Relaxed structures: P63/mmc ScTe(10-11) on C2/m TaAs2(20-1)

2 cells of ScTe(10-11) on 5 of TaAs2(20-1), with [1-210] along [132]; the film is strained by +3.5% and −4.2% in the plane and +0.6% along its normal. The learned potential PET-MAD placed the film on the substrate, for up to three pairs of terminations. DFT then relaxed up to 6 Å on each side of the interface, with the rest of the substrate held and the rest of the film rigid, and the same atoms of each slab alone.

The interface (60 As, 32 Sc, 30 Ta and 32 Te atoms), relaxed in r2SCAN+rVV10:
154
Lattice="-5.1092 -6.8015 0 11.9214 -6.8015 0 0 0 40.32" pbc="T T F"
As -3.405 -7.466 6.627
As 0.001 -7.466 6.627
As 3.407 -7.466 6.627
As 6.813 -7.466 6.627
As 10.219 -7.466 6.627
As 3.407 -11.226 6.831
As 6.813 -11.226 6.831
As -1.702 -4.424 6.831
As 1.704 -4.424 6.831
As 5.11 -4.424 6.831
Ta 1.7 -9.343 7.513
Ta 5.106 -9.343 7.513
Ta 8.513 -9.343 7.513
Ta -0.003 -2.541 7.513
Ta 3.403 -2.541 7.513
Ta 6.812 -13.333 8.546
Ta -1.703 -6.531 8.546
Ta 1.703 -6.531 8.546
Ta 5.109 -6.531 8.546
Ta 8.515 -6.531 8.546
As 5.107 -11.394 9.149
As -3.408 -4.592 9.149
As -0.002 -4.592 9.149
As 3.404 -4.592 9.149
As 6.81 -4.592 9.149
As 0.001 -8.493 9.41
As 3.407 -8.493 9.41
As 6.813 -8.493 9.41
As 10.219 -8.493 9.41
As 1.704 -1.692 9.41
As 6.812 -13.6 11.272
As -1.703 -6.798 11.272
As 1.703 -6.798 11.272
As 5.109 -6.798 11.272
As 8.515 -6.798 11.272
As 5.109 -10.709 11.492
As 8.515 -10.709 11.492
As 0 -3.907 11.492
As 3.406 -3.907 11.492
As 6.812 -3.907 11.492
Ta 0 -8.758 12.092
Ta 3.406 -8.758 12.092
Ta 6.812 -8.758 12.092
Ta 10.218 -8.758 12.092
Ta 1.703 -1.956 12.092
Ta -3.406 -5.959 13.194
Ta 0 -5.959 13.194
Ta 3.406 -5.959 13.194
Ta 6.812 -5.959 13.194
Ta 10.218 -5.959 13.194
As 3.406 -10.809 13.795
As 6.812 -10.809 13.795
As -1.703 -4.008 13.795
As 1.703 -4.008 13.795
As 5.109 -4.008 13.795
As -1.704 -7.906 14.017
As 1.697 -7.9 14.019
As 5.105 -7.91 14.019
As 8.518 -7.909 14.03
As 0.002 -1.096 14.027
As -3.399 -6.256 15.912
As 3.372 -6.258 15.856
As 6.831 -6.288 15.859
As 10.229 -6.302 15.875
As -0.031 -6.226 15.881
As 3.382 -10.153 16.113
As 6.827 -10.146 16.15
As 5.084 -3.283 16.099
As -1.697 -3.345 16.194
As 1.714 -3.294 16.153
Ta 1.722 -8.168 16.739
Ta 5.08 -8.207 16.722
Ta -1.711 -8.171 16.753
Ta 8.522 -8.247 16.785
Ta 0.017 -1.422 16.768
Ta 5.073 -5.384 17.651
Ta 6.847 -12.237 17.796
Ta 8.536 -5.402 17.762
Ta 1.622 -5.344 17.756
Ta -1.705 -5.384 17.891
As 1.596 -10.375 18.391
As 5.206 -10.346 18.401
As 0 -7.3 18.621
As 10.302 -7.342 18.62
As 6.711 -7.248 18.556
As 3.399 -3.567 18.592
As -3.372 -7.328 18.779
As 3.313 -7.021 18.767
As 8.493 -10.536 19.087
As 0.023 -3.865 19.255
Sc 3.359 -9.338 19.908
Sc 8.452 -8.184 20.364
Sc -1.529 -8.569 20.456
Sc 5.923 -5.02 20.591
Sc -0.041 -1.341 20.636
Sc 6.364 -10.969 20.797
Sc 0.999 -6.072 20.754
Te 8.746 -5.333 20.762
Te 5.688 -8.2 21.138
Sc -1.745 -4.112 21.283
Te 1.131 -8.917 21.735
Te 3.411 -4.989 21.854
Te -1.814 -6.577 22.784
Te 0.551 -3.102 22.934
Te 6.1 -12.886 23.209
Te 8.442 -9.433 23.204
Te 6.995 -5.511 23.805
Te 4.446 -8.917 23.961
Sc 4.231 -5.971 24.413
Sc 1.691 -9.422 24.504
Sc -3.619 -5.117 24.778
Sc -1.176 -1.732 24.794
Te 1.514 -6.54 25.037
Te 4.071 -3.128 25.063
Sc 4.299 -11.523 25.215
Sc 6.868 -8.078 25.282
Sc -1.138 -7.145 25.798
Sc 1.416 -3.744 25.798
Te -1.384 -4.242 26.481
Te 1.17 -0.841 26.481
Te 6.543 -10.559 26.803
Te 9.098 -7.158 26.803
Te 2.549 -10.074 27.127
Te 5.103 -6.673 27.127
Sc 2.303 -7.173 27.807
Sc 4.858 -3.772 27.807
Sc 6.235 -13.048 28.351
Sc 8.789 -9.647 28.351
Te -0.449 -7.696 28.468
Te 2.105 -4.295 28.468
Sc 4.881 -9.197 28.721
Sc 7.435 -5.796 28.721
Sc -0.536 -4.909 29.441
Sc 2.018 -1.508 29.441
Te -3.392 -5.346 29.928
Te -0.838 -1.945 29.928
Te 4.628 -11.708 30.286
Te 7.182 -8.307 30.286
Te 3.124 -7.767 30.61
Te 5.679 -4.366 30.61
Sc 0.287 -8.229 31.076
Sc 2.842 -4.828 31.076
Sc 6.81 -10.734 32.044
Sc 9.364 -7.334 32.044
Sc 3.001 -10.377 32.131
Sc 5.556 -6.976 32.131
Te 0.323 -5.545 32.25
Te 2.878 -2.144 32.25
Sc -2.526 -6.006 32.499
Sc 0.028 -2.605 32.499
Te 6.696 -13.373 33.472
Te 9.25 -9.972 33.472
Te 5.024 -9.264 33.783
Te 7.578 -5.863 33.783

The strained slab of P63/mmc ScTe(10-11) alone (32 Sc and 32 Te atoms), relaxed in r2SCAN+rVV10:
64
Lattice="-5.1092 -6.8015 0 11.9214 -6.8015 0 0 0 26.88" pbc="T T F"
Te 6.48 -7.806 6.637
Te 3.925 -11.235 6.668
Sc 3.749 -8.335 7.593
Sc 6.282 -4.992 7.582
Te 0.881 -8.841 7.761
Te 3.395 -5.384 7.821
Sc -1.693 -3.571 7.976
Sc 0.404 -0.865 8.014
Sc 6.195 -10.282 8.223
Sc 8.942 -7.125 8.176
Sc 0.811 -6.163 8.929
Sc 3.432 -2.628 8.937
Te -2.088 -6.477 9.24
Te 0.612 -3.224 9.563
Te 5.912 -12.777 9.826
Te 8.422 -9.453 9.871
Te 4.521 -8.969 10.224
Te 7.114 -5.614 10.165
Sc 1.665 -9.444 10.624
Sc 4.254 -6.025 10.658
Sc -3.699 -5.165 11.344
Sc -1.168 -1.726 11.303
Te 1.594 -6.65 11.565
Te 4.144 -3.232 11.57
Sc 4.295 -11.518 11.803
Sc 6.85 -8.119 11.81
Sc -1.144 -7.173 12.27
Sc 1.411 -3.772 12.27
Te -1.39 -4.27 12.953
Te 1.165 -0.869 12.953
Te 6.538 -10.586 13.275
Te 9.092 -7.186 13.275
Te 2.543 -10.101 13.599
Te 5.097 -6.701 13.599
Sc 2.298 -7.201 14.28
Sc 4.852 -3.8 14.28
Sc 6.229 -13.076 14.824
Sc 8.784 -9.675 14.824
Te -0.455 -7.723 14.941
Te 2.099 -4.323 14.941
Sc 4.875 -9.225 15.193
Sc 7.43 -5.824 15.193
Sc -0.542 -4.937 15.913
Sc 2.013 -1.536 15.913
Te -3.398 -5.373 16.4
Te -0.844 -1.973 16.4
Te 4.622 -11.735 16.758
Te 7.176 -8.335 16.758
Te 3.119 -7.794 17.083
Te 5.673 -4.394 17.083
Sc 0.281 -8.257 17.548
Sc 2.836 -4.856 17.548
Sc 6.804 -10.762 18.516
Sc 9.359 -7.361 18.516
Sc 2.996 -10.404 18.603
Sc 5.55 -7.004 18.603
Te 0.317 -5.573 18.722
Te 2.872 -2.172 18.722
Sc -2.532 -6.034 18.971
Sc 0.023 -2.633 18.971
Te 6.69 -13.401 19.944
Te 9.245 -10 19.944
Te 5.018 -9.292 20.256
Te 7.573 -5.891 20.256

The interface (60 As, 32 Sc, 30 Ta and 32 Te atoms), relaxed in r2SCAN+rVV10:
154
Lattice="-5.1092 -6.8015 0 11.9214 -6.8015 0 0 0 40.96" pbc="T T F"
As -3.405 -7.466 6.666
As 0.001 -7.466 6.666
As 3.407 -7.466 6.666
As 6.813 -7.466 6.666
As 10.219 -7.466 6.666
As 3.407 -11.226 6.87
As 6.813 -11.226 6.87
As -1.702 -4.424 6.87
As 1.704 -4.424 6.87
As 5.11 -4.424 6.87
Ta 1.7 -9.343 7.552
Ta 5.106 -9.343 7.552
Ta 8.513 -9.343 7.552
Ta -0.003 -2.541 7.552
Ta 3.403 -2.541 7.552
Ta 6.812 -13.333 8.585
Ta -1.703 -6.531 8.585
Ta 1.703 -6.531 8.585
Ta 5.109 -6.531 8.585
Ta 8.515 -6.531 8.585
As 5.107 -11.394 9.188
As -3.408 -4.592 9.188
As -0.002 -4.592 9.188
As 3.404 -4.592 9.188
As 6.81 -4.592 9.188
As 0.001 -8.493 9.449
As 3.407 -8.493 9.449
As 6.813 -8.493 9.449
As 10.219 -8.493 9.449
As 1.704 -1.692 9.449
As 6.812 -13.6 11.311
As -1.703 -6.798 11.311
As 1.703 -6.798 11.311
As 5.109 -6.798 11.311
As 8.515 -6.798 11.311
As 5.109 -10.709 11.531
As 8.515 -10.709 11.531
As 0 -3.907 11.531
As 3.406 -3.907 11.531
As 6.812 -3.907 11.531
Ta 0 -8.758 12.131
Ta 3.406 -8.758 12.131
Ta 6.812 -8.758 12.131
Ta 10.218 -8.758 12.131
Ta 1.703 -1.956 12.131
Ta -3.406 -5.959 13.233
Ta 0 -5.959 13.233
Ta 3.406 -5.959 13.233
Ta 6.812 -5.959 13.233
Ta 10.218 -5.959 13.233
As 3.406 -10.809 13.834
As 6.812 -10.809 13.834
As -1.703 -4.008 13.834
As 1.703 -4.008 13.834
As 5.109 -4.008 13.834
As 0.001 -1.119 14.049
As -1.706 -7.905 14.067
As 1.698 -7.906 14.068
As 5.101 -7.914 14.056
As 8.514 -7.916 14.055
As 6.789 -6.259 15.884
As 10.232 -6.269 15.925
As 3.399 -6.242 15.922
As -0.003 -6.264 15.954
As -3.4 -6.24 15.961
As 6.748 -10.156 16.232
As 3.396 -10.119 16.18
As -1.741 -3.376 16.215
As 1.714 -3.339 16.174
As 5.109 -3.324 16.157
Ta -1.688 -8.207 16.814
Ta 1.722 -8.223 16.81
Ta 5.076 -8.162 16.795
Ta 8.506 -8.208 16.769
Ta -0.016 -1.395 16.76
Ta 8.503 -5.412 17.687
Ta 1.721 -5.41 17.831
Ta 5.121 -5.36 17.806
Ta 6.74 -12.209 17.933
Ta -1.713 -5.407 17.92
As 0.026 -3.477 18.411
As 8.467 -10.258 18.483
As 4.995 -10.349 18.641
As -3.484 -7.322 18.626
As 0.102 -7.359 18.736
As 10.129 -7.37 18.748
As 6.84 -7.167 18.696
As 3.434 -3.59 18.679
As 1.685 -10.377 18.75
As 3.414 -7.241 18.764
Sc -1.833 -8.346 20.317
Sc 5.228 -8.404 20.38
Sc 8.097 -5.135 20.503
Te -1.748 -5.585 20.897
Te 6.216 -12.247 20.952
Te 0.74 -2.76 21
Te 8.057 -9.162 21.127
Sc 10.48 -7.936 21.821
Te 3.288 -9.697 22.418
Te 5.788 -6.271 22.38
Sc 0.402 -5.002 22.647
Sc 8.253 -11.458 22.798
Sc 3.074 -6.946 23.342
Sc 5.695 -3.575 23.348
Te 0.208 -7.557 23.898
Te 2.838 -4.072 23.915
Te -3.814 -7.154 24.18
Te -1.335 -3.52 24.219
Te 9.288 -6.593 24.408
Te 6.643 -9.913 24.614
Sc 3.871 -10.483 25.214
Sc 6.494 -6.965 25.21
Sc -1.556 -6.122 25.763
Sc 1.01 -2.753 25.808
Te 3.775 -7.606 25.984
Te 6.301 -4.183 26.007
Sc 6.473 -12.503 26.103
Sc 8.994 -9.077 26.19
Sc 1.025 -8.149 26.684
Sc 3.58 -4.748 26.684
Te -1.775 -8.647 27.367
Te 0.779 -5.246 27.367
Te -3.215 -4.761 27.689
Te -0.66 -1.36 27.689
Te 4.712 -11.078 28.013
Te 7.266 -7.677 28.013
Sc 4.467 -8.177 28.694
Sc 7.021 -4.776 28.694
Sc -3.502 -7.238 29.113
Sc -0.948 -3.837 29.113
Te 1.719 -8.698 29.372
Te 4.273 -5.297 29.372
Sc 7.018 -10.199 29.642
Sc 9.572 -6.798 29.642
Sc 1.625 -5.902 30.336
Sc 4.18 -2.501 30.336
Te -1.246 -6.324 30.779
Te 1.308 -2.924 30.779
Te 6.821 -12.752 31.034
Te 9.376 -9.351 31.034
Te 5.329 -8.757 31.616
Te 7.883 -5.356 31.616
Sc 2.453 -9.2 31.996
Sc 5.007 -5.799 31.996
Sc -3.058 -4.872 32.827
Sc -0.504 -1.472 32.827
Sc 5.33 -11.411 32.893
Sc 7.884 -8.011 32.893
Te 2.43 -6.483 33.154
Te 4.985 -3.082 33.154
Sc -0.461 -6.924 33.379
Sc 2.093 -3.523 33.379
Te -3.2 -7.473 34.336
Te -0.646 -4.072 34.336

The strained slab of P63/mmc ScTe(10-11) alone (32 Sc and 32 Te atoms), relaxed in r2SCAN+rVV10:
64
Lattice="-5.1092 -6.8015 0 11.9214 -6.8015 0 0 0 26.88" pbc="T T F"
Te -1.691 -6.148 6.623
Te 0.863 -2.748 6.623
Te 6.012 -12.261 6.966
Te 8.566 -8.86 6.965
Sc 5.863 -9.422 7.916
Sc 8.419 -6.021 7.916
Te 3.01 -9.874 8.125
Te 5.565 -6.473 8.128
Sc -2.227 -8.428 8.277
Sc 0.328 -5.027 8.276
Sc -3.468 -4.691 8.374
Sc -0.914 -1.292 8.374
Sc 3.056 -7.198 9.293
Sc 5.612 -3.795 9.294
Te 0.202 -7.642 9.822
Te 2.758 -4.242 9.822
Te -3.868 -7.1 10.13
Te -1.313 -3.7 10.131
Te 6.728 -10.094 10.491
Te 9.283 -6.693 10.49
Sc 3.866 -10.53 10.96
Sc 6.421 -7.131 10.964
Sc -1.543 -6.239 11.678
Sc 1.012 -2.837 11.678
Te 3.779 -7.736 11.92
Te 6.334 -4.336 11.92
Sc 6.474 -12.613 12.129
Sc 9.028 -9.211 12.129
Sc 1.029 -8.258 12.596
Sc 3.584 -4.857 12.596
Te 0.783 -5.355 13.279
Te 3.338 -1.954 13.279
Te -3.211 -4.87 13.601
Te -0.656 -1.469 13.601
Te 4.716 -11.187 13.925
Te 7.27 -7.786 13.925
Sc 4.471 -8.286 14.606
Sc 7.025 -4.885 14.606
Sc -3.498 -7.347 15.024
Sc -0.944 -3.946 15.024
Te 1.723 -8.807 15.283
Te 4.277 -5.407 15.283
Sc 7.022 -10.308 15.553
Sc 9.576 -6.907 15.553
Sc 1.629 -6.011 16.247
Sc 4.184 -2.61 16.247
Te -1.242 -6.434 16.691
Te 1.312 -3.033 16.691
Te 6.825 -12.861 16.946
Te 9.38 -9.46 16.946
Te 5.333 -8.866 17.527
Te 7.887 -5.465 17.527
Sc 2.457 -9.309 17.908
Sc 5.011 -5.908 17.908
Sc -3.054 -4.982 18.738
Sc -0.5 -1.581 18.738
Sc 5.334 -11.52 18.804
Sc 7.888 -8.12 18.804
Te 2.434 -6.592 19.066
Te 4.989 -3.191 19.066
Sc -0.457 -7.033 19.291
Sc 2.097 -3.632 19.291
Te -3.196 -7.582 20.248
Te -0.642 -4.181 20.248
